Relaxed structures from a DFT study of O at the coincidence interface of Al(111) with Ti-terminated TiN(111)

They can include metastable forms and reference structures, such as a clean host or a free molecule. Learned potentials proposed many of the starting structures, and made any amorphous part.

A slab (Al77N36OTi48, net moment 7.2 μB), relaxed in r2SCAN with the first 37 atoms held:
162
Lattice="9.8873 2.4465 0 -7.0623 7.3394 0 0 0 34.39" pbc="T T F"
N 0.51 1.651 12.613
N 8.289 2.085 12.632
N -2.309 2.472 12.582
N 5.453 2.889 12.619
N 2.589 3.69 12.619
N -0.232 4.516 12.582
N -3.04 5.293 12.582
N 4.727 5.708 12.613
N -5.85 6.095 12.632
N 1.868 6.548 12.632
N -0.93 7.368 12.613
N -3.735 8.148 12.619
Ti 4.965 1.277 13.782
Ti 2.176 2.038 13.782
Ti -0.648 2.907 13.762
Ti 7.121 3.331 13.797
Ti -3.494 3.637 13.762
Ti 4.229 4.073 13.782
Ti 1.372 4.914 13.797
Ti -1.438 5.737 13.762
Ti -4.186 6.482 13.797
Ti 3.514 6.868 13.76
Ti -6.95 7.361 13.76
Ti 0.68 7.838 13.76
Al 3.79 2.463 16.039
Al 6.525 2.105 16.068
Al -1.913 2.465 16.087
Al 0.879 2.618 16.066
Al -0.423 4.862 16.087
Al 5.38 4.905 16.066
Al -3.244 4.954 16.087
Al 2.732 5.011 16.068
Al -1.952 7.204 16.066
Al -4.95 7.612 16.068
Al 9.144 2.447 16.217
Al 1.126 7.108 16.217
Al 3.923 7.62 16.217
Ti 0.024 0.018 6.502
Ti 4.966 1.243 6.5
Ti 2.143 2.056 6.5
Ti -0.682 2.871 6.501
Ti 7.084 3.28 6.501
Ti -3.51 3.687 6.501
Ti 4.259 4.094 6.5
Ti 1.436 4.909 6.501
Ti -1.39 5.728 6.501
Ti -4.214 6.543 6.502
Ti 3.553 6.948 6.502
Ti 0.728 7.766 6.502
N 1.673 0.423 7.645
N -1.152 1.24 7.643
N 6.615 1.65 7.645
N 3.79 2.463 7.647
N 0.965 3.279 7.644
N -1.86 4.094 7.641
N 5.908 4.502 7.644
N -4.687 4.908 7.643
N 3.081 5.317 7.645
N 0.258 6.135 7.643
N -2.567 6.949 7.644
N 2.377 8.172 7.644
Ti 3.319 0.832 8.865
Ti 0.497 1.647 8.862
Ti 8.265 2.057 8.863
Ti -2.329 2.462 8.86
Ti 5.438 2.871 8.865
Ti 2.612 3.687 8.865
Ti -0.212 4.505 8.86
Ti -3.04 5.316 8.861
Ti 4.729 5.723 8.862
Ti -5.863 6.13 8.864
Ti 1.904 6.543 8.864
Ti -0.919 7.359 8.862
N 0.029 0.014 10.134
N 4.968 1.244 10.135
N 2.145 2.052 10.135
N -0.679 2.871 10.124
N 7.089 3.282 10.131
N -3.511 3.683 10.125
N 4.256 4.093 10.135
N 1.431 4.912 10.131
N -1.391 5.729 10.124
N -4.214 6.536 10.131
N 3.549 6.945 10.134
N 0.729 7.77 10.134
Ti -1.146 1.236 11.402
Ti 6.62 1.659 11.4
Ti 3.79 2.463 11.402
Ti 0.968 3.274 11.397
Ti -1.861 4.094 11.385
Ti 5.904 4.5 11.397
Ti -4.692 4.904 11.402
Ti 3.07 5.315 11.4
Ti 0.257 6.141 11.402
Ti -2.565 6.953 11.398
Ti -5.383 7.753 11.401
Ti 2.377 8.171 11.406
Al 5.188 1.641 18.424
Al -0.459 1.654 18.427
Al 2.378 1.677 18.416
Al -1.859 4.094 18.416
Al 0.996 4.101 18.404
Al 3.814 4.092 18.425
Al 6.604 4.077 18.411
Al -0.439 6.525 18.424
Al -3.288 6.565 18.405
Al 5.209 6.56 18.431
Al 2.427 6.535 18.49
Al -6.115 6.593 18.484
Al 0.937 8.952 18.487
Al -0.446 3.293 20.721
Al 2.378 3.294 20.739
Al 5.195 3.287 20.744
Al 8.017 3.289 20.728
Al -4.683 5.74 20.73
Al -1.863 5.733 20.71
Al 0.962 5.728 20.74
Al 6.612 5.727 20.712
Al -3.281 8.189 20.731
Al 0.962 0.863 20.751
Al 3.805 5.724 20.758
Al -0.46 8.169 20.753
Al 2.375 8.178 20.772
Al -1.865 2.492 23.037
Al 6.599 2.487 23.042
Al 9.437 2.483 23.041
Al -3.281 4.927 23.041
Al -0.452 4.926 23.05
Al -4.688 7.379 23.046
Al -1.874 7.375 23.048
Al 0.954 2.485 23.062
Al 3.778 2.492 23.058
Al 2.372 4.928 23.054
Al 5.201 4.93 23.061
Al 0.954 7.382 23.064
Al 3.782 7.37 23.053
Al 2.354 1.664 25.346
Al 5.181 1.668 25.337
Al -1.87 4.133 25.338
Al -6.096 6.559 25.336
Al -3.287 6.563 25.342
Al -0.467 6.576 25.345
Al 5.215 6.559 25.343
Al 0.956 9.04 25.346
Al -0.48 1.667 25.355
Al 0.951 4.114 25.366
Al 3.792 4.128 25.364
Al 6.634 4.106 25.356
Al 2.354 6.566 25.36
Al -0.513 3.256 27.612
Al 5.264 3.285 27.604
Al 2.35 8.277 27.607
Al 0.955 0.883 27.657
Al 2.427 3.269 27.702
Al -4.69 5.748 27.681
Al 0.888 5.71 27.707
Al 6.585 5.74 27.656
Al -1.877 5.757 27.685
Al 3.781 5.816 27.702
Al -3.293 8.19 27.673
Al -0.435 8.185 27.653
O 2.368 4.936 28.483

A slab (Al76N36OTi48, net moment 7.2 μB), relaxed in r2SCAN with the first 37 atoms held:
161
Lattice="9.8873 2.4465 0 -7.0623 7.3394 0 0 0 34.39" pbc="T T F"
N 0.51 1.651 12.613
N 8.289 2.085 12.632
N -2.309 2.472 12.582
N 5.453 2.889 12.619
N 2.589 3.69 12.619
N -0.232 4.516 12.582
N -3.04 5.293 12.582
N 4.727 5.708 12.613
N -5.85 6.095 12.632
N 1.868 6.548 12.632
N -0.93 7.368 12.613
N -3.735 8.148 12.619
Ti 4.965 1.277 13.782
Ti 2.176 2.038 13.782
Ti -0.648 2.907 13.762
Ti 7.121 3.331 13.797
Ti -3.494 3.637 13.762
Ti 4.229 4.073 13.782
Ti 1.372 4.914 13.797
Ti -1.438 5.737 13.762
Ti -4.186 6.482 13.797
Ti 3.514 6.868 13.76
Ti -6.95 7.361 13.76
Ti 0.68 7.838 13.76
Al 3.79 2.463 16.039
Al 6.525 2.105 16.068
Al -1.913 2.465 16.087
Al 0.879 2.618 16.066
Al -0.423 4.862 16.087
Al 5.38 4.905 16.066
Al -3.244 4.954 16.087
Al 2.732 5.011 16.068
Al -1.952 7.204 16.066
Al -4.95 7.612 16.068
Al 9.144 2.447 16.217
Al 1.126 7.108 16.217
Al 3.923 7.62 16.217
Ti 0.024 0.018 6.502
Ti 4.966 1.243 6.5
Ti 2.143 2.056 6.5
Ti -0.682 2.871 6.501
Ti 7.084 3.28 6.501
Ti -3.51 3.687 6.501
Ti 4.259 4.094 6.5
Ti 1.436 4.909 6.501
Ti -1.39 5.728 6.501
Ti -4.214 6.543 6.502
Ti 3.553 6.948 6.502
Ti 0.728 7.766 6.502
N 1.673 0.423 7.645
N -1.152 1.24 7.643
N 6.615 1.65 7.645
N 3.79 2.463 7.647
N 0.965 3.279 7.644
N -1.86 4.094 7.641
N 5.908 4.502 7.644
N -4.687 4.908 7.643
N 3.081 5.317 7.645
N 0.258 6.135 7.643
N -2.567 6.949 7.644
N 2.377 8.172 7.644
Ti 3.319 0.832 8.865
Ti 0.497 1.647 8.862
Ti 8.265 2.056 8.863
Ti -2.329 2.462 8.86
Ti 5.438 2.871 8.865
Ti 2.612 3.687 8.865
Ti -0.212 4.505 8.86
Ti -3.04 5.316 8.86
Ti 4.729 5.723 8.862
Ti -5.863 6.13 8.864
Ti 1.904 6.543 8.863
Ti -0.919 7.359 8.862
N 0.029 0.014 10.134
N 4.968 1.244 10.135
N 2.145 2.052 10.135
N -0.679 2.871 10.125
N 7.09 3.282 10.13
N -3.511 3.683 10.124
N 4.256 4.093 10.135
N 1.431 4.912 10.131
N -1.391 5.729 10.125
N -4.214 6.535 10.131
N 3.549 6.945 10.134
N 0.729 7.77 10.134
Ti -1.146 1.236 11.402
Ti 6.62 1.66 11.4
Ti 3.79 2.462 11.402
Ti 0.968 3.274 11.397
Ti -1.861 4.093 11.385
Ti 5.903 4.5 11.397
Ti -4.692 4.904 11.402
Ti 3.07 5.315 11.401
Ti 0.258 6.141 11.402
Ti -2.565 6.953 11.397
Ti -5.383 7.753 11.4
Ti 2.377 8.171 11.406
Al -0.469 1.644 18.432
Al 5.179 1.631 18.422
Al 2.361 1.669 18.422
Al -1.866 4.099 18.418
Al 0.986 4.098 18.41
Al 3.8 4.085 18.428
Al 6.6 4.069 18.416
Al -0.444 6.527 18.437
Al -3.298 6.558 18.404
Al 5.202 6.555 18.43
Al 2.419 6.534 18.486
Al -6.119 6.584 18.488
Al 0.929 8.952 18.49
Al -0.461 3.288 20.704
Al 5.186 3.267 20.733
Al 8.007 3.279 20.731
Al -4.702 5.725 20.743
Al -1.885 5.724 20.719
Al 0.942 5.722 20.743
Al 6.601 5.719 20.708
Al -3.294 8.174 20.734
Al 0.945 0.852 20.759
Al 2.362 3.294 20.759
Al 3.788 5.718 20.758
Al -0.473 8.159 20.766
Al 2.359 8.176 20.772
Al -1.888 2.464 23.032
Al 0.935 2.474 23.049
Al -3.295 4.903 23.042
Al -0.475 4.918 23.037
Al 5.169 4.9 23.044
Al 3.75 2.458 23.053
Al 6.584 2.459 23.052
Al 9.409 2.491 23.071
Al 2.333 4.93 23.088
Al 0.954 7.346 23.081
Al 3.737 7.345 23.068
Al -4.71 7.351 23.051
Al -1.885 7.353 23.058
Al 5.149 1.655 25.338
Al -1.905 4.08 25.345
Al 3.72 4.121 25.329
Al 6.598 4.076 25.324
Al -6.154 6.505 25.338
Al -3.287 6.527 25.336
Al 5.142 6.524 25.318
Al 2.33 1.632 25.35
Al -0.456 1.716 25.363
Al 0.926 4.142 25.368
Al -0.453 6.536 25.352
Al 0.956 8.967 25.352
Al 0.933 0.823 27.648
Al 8.005 3.337 27.613
Al -4.738 5.732 27.642
Al -1.93 5.673 27.64
Al 3.821 5.706 27.556
Al 6.583 5.703 27.636
Al 5.131 3.246 27.659
Al 2.309 3.289 27.657
Al 0.813 5.61 27.745
Al -3.287 8.141 27.667
Al 2.404 8.146 27.66
Al -0.494 8.206 27.689
O 0.96 7.326 28.408

A slab (Al77N36Ti48, net moment 7.2 μB), relaxed in r2SCAN with the first 37 atoms held:
161
Lattice="9.8873 2.4465 0 -7.0623 7.3394 0 0 0 34.39" pbc="T T F"
N 0.51 1.651 12.613
N 8.289 2.085 12.632
N -2.309 2.472 12.582
N 5.453 2.889 12.619
N 2.589 3.69 12.619
N -0.232 4.516 12.582
N -3.04 5.293 12.582
N 4.727 5.708 12.613
N -5.85 6.095 12.632
N 1.868 6.548 12.632
N -0.93 7.368 12.613
N -3.735 8.148 12.619
Ti 4.965 1.277 13.782
Ti 2.176 2.038 13.782
Ti -0.648 2.907 13.762
Ti 7.121 3.331 13.797
Ti -3.494 3.637 13.762
Ti 4.229 4.073 13.782
Ti 1.372 4.914 13.797
Ti -1.438 5.737 13.762
Ti -4.186 6.482 13.797
Ti 3.514 6.868 13.76
Ti -6.95 7.361 13.76
Ti 0.68 7.838 13.76
Al 3.79 2.463 16.039
Al 6.525 2.105 16.068
Al -1.913 2.465 16.087
Al 0.879 2.618 16.066
Al -0.423 4.862 16.087
Al 5.38 4.905 16.066
Al -3.244 4.954 16.087
Al 2.732 5.011 16.068
Al -1.952 7.204 16.066
Al -4.95 7.612 16.068
Al 9.144 2.447 16.217
Al 1.126 7.108 16.217
Al 3.923 7.62 16.217
Ti 0.024 0.018 6.504
Ti 4.966 1.243 6.502
Ti 2.143 2.056 6.502
Ti -0.682 2.872 6.503
Ti 7.084 3.28 6.503
Ti -3.509 3.687 6.503
Ti 4.259 4.094 6.502
Ti 1.436 4.91 6.503
Ti -1.39 5.728 6.503
Ti -4.214 6.543 6.503
Ti 3.553 6.948 6.504
Ti 0.728 7.766 6.504
N 1.673 0.423 7.647
N -1.152 1.24 7.644
N 6.616 1.651 7.647
N 3.79 2.464 7.648
N 0.965 3.279 7.646
N -1.86 4.095 7.643
N 5.908 4.502 7.646
N -4.687 4.908 7.645
N 3.081 5.317 7.647
N 0.258 6.135 7.645
N -2.567 6.949 7.646
N 2.377 8.172 7.646
Ti 3.319 0.832 8.866
Ti 0.497 1.647 8.863
Ti 8.265 2.056 8.865
Ti -2.329 2.462 8.862
Ti 5.438 2.871 8.866
Ti 2.612 3.687 8.866
Ti -0.212 4.505 8.862
Ti -3.04 5.317 8.862
Ti 4.729 5.723 8.864
Ti -5.863 6.13 8.865
Ti 1.904 6.543 8.865
Ti -0.92 7.359 8.864
N 0.029 0.014 10.135
N 4.968 1.244 10.136
N 2.145 2.052 10.136
N -0.679 2.871 10.126
N 7.09 3.282 10.131
N -3.511 3.683 10.125
N 4.256 4.093 10.136
N 1.431 4.912 10.132
N -1.391 5.729 10.126
N -4.214 6.536 10.132
N 3.549 6.945 10.135
N 0.729 7.77 10.135
Ti -1.146 1.236 11.403
Ti 6.62 1.66 11.401
Ti 3.79 2.463 11.402
Ti 0.968 3.274 11.398
Ti -1.86 4.094 11.385
Ti 5.904 4.5 11.398
Ti -4.692 4.904 11.403
Ti 3.07 5.315 11.401
Ti 0.258 6.141 11.403
Ti -2.565 6.953 11.398
Ti -5.383 7.752 11.401
Ti 2.377 8.171 11.407
Al -0.462 1.647 18.43
Al 5.184 1.637 18.419
Al 2.373 1.673 18.419
Al -1.861 4.096 18.418
Al 0.992 4.099 18.409
Al 3.811 4.091 18.422
Al 6.605 4.075 18.412
Al -0.438 6.524 18.428
Al -3.287 6.56 18.405
Al 5.212 6.556 18.428
Al 2.426 6.535 18.483
Al -6.108 6.59 18.483
Al 0.934 8.954 18.483
Al -0.452 3.292 20.709
Al 2.373 3.294 20.74
Al 5.192 3.283 20.733
Al 8.015 3.287 20.73
Al -4.68 5.735 20.729
Al -1.873 5.731 20.714
Al 0.954 5.728 20.739
Al 3.796 5.726 20.75
Al 6.614 5.728 20.715
Al -3.286 8.186 20.732
Al -0.469 8.172 20.749
Al 0.954 0.853 20.753
Al 2.369 8.178 20.761
Al -1.881 2.487 23.038
Al 0.942 2.484 23.04
Al 3.765 2.481 23.046
Al 6.594 2.491 23.047
Al -3.28 4.928 23.049
Al -0.464 4.932 23.038
Al 5.187 4.93 23.047
Al -4.7 7.375 23.044
Al -1.879 7.374 23.045
Al 0.946 7.373 23.048
Al 3.78 7.374 23.042
Al 9.422 2.501 23.058
Al 2.348 4.92 23.056
Al 2.349 1.672 25.345
Al 5.178 1.673 25.33
Al 3.759 4.116 25.34
Al 6.594 4.128 25.342
Al -6.132 6.57 25.345
Al -3.295 6.558 25.34
Al -0.47 6.568 25.345
Al 2.36 6.558 25.343
Al 5.192 6.572 25.346
Al 0.944 9.024 25.337
Al -0.473 1.707 25.371
Al -1.864 4.115 25.366
Al 0.917 4.111 25.37
Al 2.335 3.305 27.649
Al 0.92 0.889 27.652
Al 5.149 3.297 27.659
Al 8.001 3.31 27.656
Al -1.883 5.744 27.657
Al 0.932 5.741 27.656
Al -4.754 5.795 27.661
Al 3.811 5.757 27.66
Al 6.609 5.757 27.653
Al -3.291 8.181 27.652
Al -0.48 8.22 27.665
Al 2.33 8.157 27.672

A slab (Al76N36OTi48, net moment 7.2 μB), relaxed in r2SCAN with the first 37 atoms held:
161
Lattice="9.8873 2.4465 0 -7.0623 7.3394 0 0 0 34.39" pbc="T T F"
N 0.51 1.651 12.613
N 8.289 2.085 12.632
N -2.309 2.472 12.582
N 5.453 2.889 12.619
N 2.589 3.69 12.619
N -0.232 4.516 12.582
N -3.04 5.293 12.582
N 4.727 5.708 12.613
N -5.85 6.095 12.632
N 1.868 6.548 12.632
N -0.93 7.368 12.613
N -3.735 8.148 12.619
Ti 4.965 1.277 13.782
Ti 2.176 2.038 13.782
Ti -0.648 2.907 13.762
Ti 7.121 3.331 13.797
Ti -3.494 3.637 13.762
Ti 4.229 4.073 13.782
Ti 1.372 4.914 13.797
Ti -1.438 5.737 13.762
Ti -4.186 6.482 13.797
Ti 3.514 6.868 13.76
Ti -6.95 7.361 13.76
Ti 0.68 7.838 13.76
Al 3.79 2.463 16.039
Al 6.525 2.105 16.068
Al -1.913 2.465 16.087
Al 0.879 2.618 16.066
Al -0.423 4.862 16.087
Al 5.38 4.905 16.066
Al -3.244 4.954 16.087
Al 2.732 5.011 16.068
Al -1.952 7.204 16.066
Al -4.95 7.612 16.068
Al 9.144 2.447 16.217
Al 1.126 7.108 16.217
Al 3.923 7.62 16.217
Ti 0.024 0.018 6.503
Ti 4.966 1.243 6.5
Ti 2.143 2.056 6.501
Ti -0.682 2.871 6.501
Ti 7.084 3.28 6.502
Ti -3.509 3.687 6.501
Ti 4.259 4.094 6.501
Ti 1.436 4.91 6.502
Ti -1.39 5.728 6.501
Ti -4.214 6.543 6.502
Ti 3.554 6.948 6.503
Ti 0.728 7.766 6.503
N 1.673 0.423 7.646
N -1.152 1.24 7.644
N 6.615 1.65 7.646
N 3.79 2.463 7.647
N 0.965 3.279 7.645
N -1.86 4.094 7.642
N 5.908 4.502 7.645
N -4.687 4.908 7.644
N 3.081 5.317 7.646
N 0.258 6.135 7.643
N -2.567 6.949 7.645
N 2.377 8.172 7.644
Ti 3.319 0.832 8.865
Ti 0.497 1.647 8.863
Ti 8.265 2.056 8.864
Ti -2.329 2.462 8.86
Ti 5.438 2.871 8.865
Ti 2.612 3.687 8.865
Ti -0.212 4.505 8.861
Ti -3.04 5.316 8.861
Ti 4.729 5.723 8.863
Ti -5.863 6.13 8.864
Ti 1.904 6.543 8.864
Ti -0.919 7.359 8.863
N 0.029 0.014 10.134
N 4.968 1.244 10.135
N 2.145 2.052 10.135
N -0.679 2.871 10.125
N 7.09 3.282 10.131
N -3.511 3.683 10.125
N 4.256 4.093 10.135
N 1.431 4.912 10.131
N -1.391 5.729 10.125
N -4.214 6.536 10.131
N 3.549 6.945 10.134
N 0.729 7.77 10.134
Ti -1.145 1.236 11.402
Ti 6.62 1.659 11.4
Ti 3.79 2.463 11.402
Ti 0.968 3.274 11.398
Ti -1.86 4.093 11.385
Ti 5.904 4.5 11.397
Ti -4.692 4.904 11.402
Ti 3.07 5.315 11.4
Ti 0.258 6.141 11.402
Ti -2.565 6.953 11.397
Ti -5.383 7.753 11.401
Ti 2.377 8.171 11.407
Al 5.177 1.641 18.409
Al -0.468 1.658 18.435
Al 2.363 1.678 18.415
Al -1.862 4.095 18.416
Al 0.988 4.105 18.41
Al 3.811 4.098 18.423
Al 6.602 4.072 18.408
Al -0.445 6.537 18.418
Al -3.298 6.565 18.399
Al 5.207 6.562 18.432
Al 2.424 6.542 18.485
Al -6.116 6.592 18.484
Al 0.933 8.964 18.483
Al -0.454 3.298 20.729
Al 2.381 3.294 20.739
Al 5.2 3.293 20.737
Al 8.01 3.296 20.744
Al -4.692 5.742 20.735
Al -1.87 5.73 20.697
Al 0.963 5.725 20.736
Al 6.614 5.733 20.721
Al -3.296 8.195 20.719
Al -0.462 8.182 20.732
Al 0.958 0.86 20.757
Al 3.8 5.729 20.756
Al 2.371 8.179 20.765
Al -1.872 7.373 22.937
Al 9.411 2.501 23.048
Al -3.309 4.93 23.041
Al -1.88 2.512 23.07
Al 0.948 2.489 23.059
Al 3.782 2.498 23.072
Al 6.585 2.532 23.079
Al -0.456 4.915 23.062
Al 2.372 4.922 23.067
Al 5.178 4.956 23.067
Al -4.71 7.368 23.056
Al 0.952 7.36 23.061
Al 3.768 7.369 23.077
O -1.87 7.348 24.815
Al -6.172 6.579 25.349
Al -0.468 1.702 25.355
Al 2.359 1.66 25.361
Al 5.181 1.787 25.422
Al 0.974 4.101 25.371
Al 3.775 4.149 25.38
Al 6.605 4.202 25.391
Al -3.407 6.502 25.445
Al -0.344 6.491 25.436
Al 2.386 6.581 25.389
Al 5.207 6.555 25.439
Al 0.93 9.044 25.379
Al -1.894 4.114 25.464
Al 0.869 0.929 27.662
Al -0.434 3.34 27.684
Al 2.356 3.294 27.678
Al 5.167 3.382 27.718
Al 7.944 3.376 27.669
Al -4.858 5.848 27.681
Al 0.951 5.765 27.727
Al 3.763 5.793 27.713
Al -3.34 8.225 27.714
Al -0.481 8.199 27.721
Al 2.284 8.276 27.706

A slab (Al77N36Ti48, net moment 7.2 μB), relaxed in r2SCAN with the first 37 atoms held:
161
Lattice="9.8873 2.4465 0 -7.0623 7.3394 0 0 0 34.39" pbc="T T F"
N 0.51 1.651 12.613
N 8.289 2.085 12.632
N -2.309 2.472 12.582
N 5.453 2.889 12.619
N 2.589 3.69 12.619
N -0.232 4.516 12.582
N -3.04 5.293 12.582
N 4.727 5.708 12.613
N -5.85 6.095 12.632
N 1.868 6.548 12.632
N -0.93 7.368 12.613
N -3.735 8.148 12.619
Ti 4.965 1.277 13.782
Ti 2.176 2.038 13.782
Ti -0.648 2.907 13.762
Ti 7.121 3.331 13.797
Ti -3.494 3.637 13.762
Ti 4.229 4.073 13.782
Ti 1.372 4.914 13.797
Ti -1.438 5.737 13.762
Ti -4.186 6.482 13.797
Ti 3.514 6.868 13.76
Ti -6.95 7.361 13.76
Ti 0.68 7.838 13.76
Al 3.79 2.463 16.039
Al 6.525 2.105 16.068
Al -1.913 2.465 16.087
Al 0.879 2.618 16.066
Al -0.423 4.862 16.087
Al 5.38 4.905 16.066
Al -3.244 4.954 16.087
Al 2.732 5.011 16.068
Al -1.952 7.204 16.066
Al -4.95 7.612 16.068
Al 9.144 2.447 16.217
Al 1.126 7.108 16.217
Al 3.923 7.62 16.217
Ti 0.026 0.017 6.502
Ti 4.969 1.242 6.5
Ti 2.145 2.055 6.5
Ti -0.68 2.871 6.501
Ti 7.086 3.28 6.501
Ti -3.507 3.686 6.501
Ti 4.261 4.094 6.5
Ti 1.438 4.909 6.502
Ti -1.387 5.727 6.501
Ti -4.211 6.542 6.502
Ti 3.556 6.948 6.503
Ti 0.731 7.765 6.502
N 1.675 0.422 7.646
N -1.15 1.239 7.643
N 6.617 1.65 7.645
N 3.792 2.463 7.647
N 0.968 3.278 7.644
N -1.858 4.094 7.642
N 5.91 4.501 7.644
N -4.685 4.908 7.643
N 3.083 5.317 7.646
N 0.26 6.135 7.643
N -2.565 6.949 7.644
N 2.379 8.171 7.644
Ti 3.32 0.831 8.865
Ti 0.499 1.647 8.862
Ti 8.267 2.056 8.864
Ti -2.327 2.461 8.86
Ti 5.44 2.871 8.865
Ti 2.614 3.687 8.865
Ti -0.21 4.504 8.861
Ti -3.038 5.316 8.861
Ti 4.731 5.722 8.862
Ti -5.861 6.13 8.864
Ti 1.906 6.542 8.864
Ti -0.918 7.359 8.863
N 0.03 0.014 10.134
N 4.969 1.244 10.135
N 2.146 2.052 10.135
N -0.678 2.871 10.125
N 7.091 3.281 10.131
N -3.509 3.683 10.125
N 4.257 4.093 10.135
N 1.432 4.911 10.131
N -1.39 5.729 10.125
N -4.213 6.535 10.131
N 3.55 6.944 10.134
N 0.73 7.77 10.134
Ti -1.145 1.236 11.402
Ti 6.621 1.66 11.4
Ti 3.791 2.462 11.402
Ti 0.969 3.274 11.398
Ti -1.86 4.094 11.385
Ti 5.904 4.5 11.397
Ti -4.692 4.903 11.402
Ti 3.07 5.315 11.4
Ti 0.258 6.141 11.403
Ti -2.564 6.952 11.398
Ti -5.383 7.752 11.401
Ti 2.377 8.171 11.407
Al 5.18 1.634 18.418
Al -0.468 1.652 18.432
Al 2.37 1.672 18.417
Al -1.863 4.096 18.419
Al 0.99 4.1 18.404
Al 3.807 4.092 18.421
Al 6.601 4.073 18.415
Al -0.443 6.529 18.425
Al -3.291 6.558 18.406
Al 5.208 6.558 18.43
Al 2.425 6.536 18.485
Al -6.112 6.589 18.484
Al 0.934 8.955 18.486
Al 0.952 0.855 20.749
Al -0.457 3.295 20.718
Al 2.369 3.292 20.734
Al 5.191 3.282 20.732
Al 8.007 3.288 20.736
Al -4.688 5.735 20.73
Al -1.878 5.732 20.713
Al 0.952 5.726 20.735
Al 6.608 5.727 20.707
Al -3.29 8.186 20.731
Al 3.795 5.727 20.755
Al -0.477 8.171 20.75
Al 2.371 8.176 20.762
Al -1.883 2.483 23.036
Al 0.935 2.484 23.043
Al 3.762 2.49 23.05
Al 9.42 2.484 23.042
Al -3.288 4.93 23.039
Al -0.48 4.921 23.05
Al 2.352 4.928 23.048
Al 5.178 4.931 23.043
Al -4.702 7.376 23.048
Al -1.884 7.377 23.048
Al 0.943 7.375 23.042
Al 6.587 2.502 23.058
Al 3.782 7.371 23.053
Al -0.476 1.677 25.347
Al 2.346 1.678 25.331
Al 5.176 1.683 25.338
Al 0.923 4.122 25.34
Al 3.761 4.122 25.341
Al -6.12 6.563 25.341
Al -3.3 6.57 25.345
Al -0.479 6.56 25.342
Al 2.359 6.573 25.345
Al 0.927 9.016 25.341
Al -1.908 4.111 25.366
Al 6.592 4.15 25.368
Al 5.203 6.554 25.371
Al 0.941 0.85 27.659
Al -0.495 3.31 27.652
Al 2.32 3.298 27.651
Al 5.174 3.319 27.655
Al 7.977 3.324 27.652
Al -1.9 5.737 27.656
Al -4.721 5.753 27.655
Al 0.983 5.763 27.659
Al 3.783 5.756 27.65
Al -3.307 8.222 27.659
Al -0.503 8.156 27.664
Al 2.31 8.242 27.666
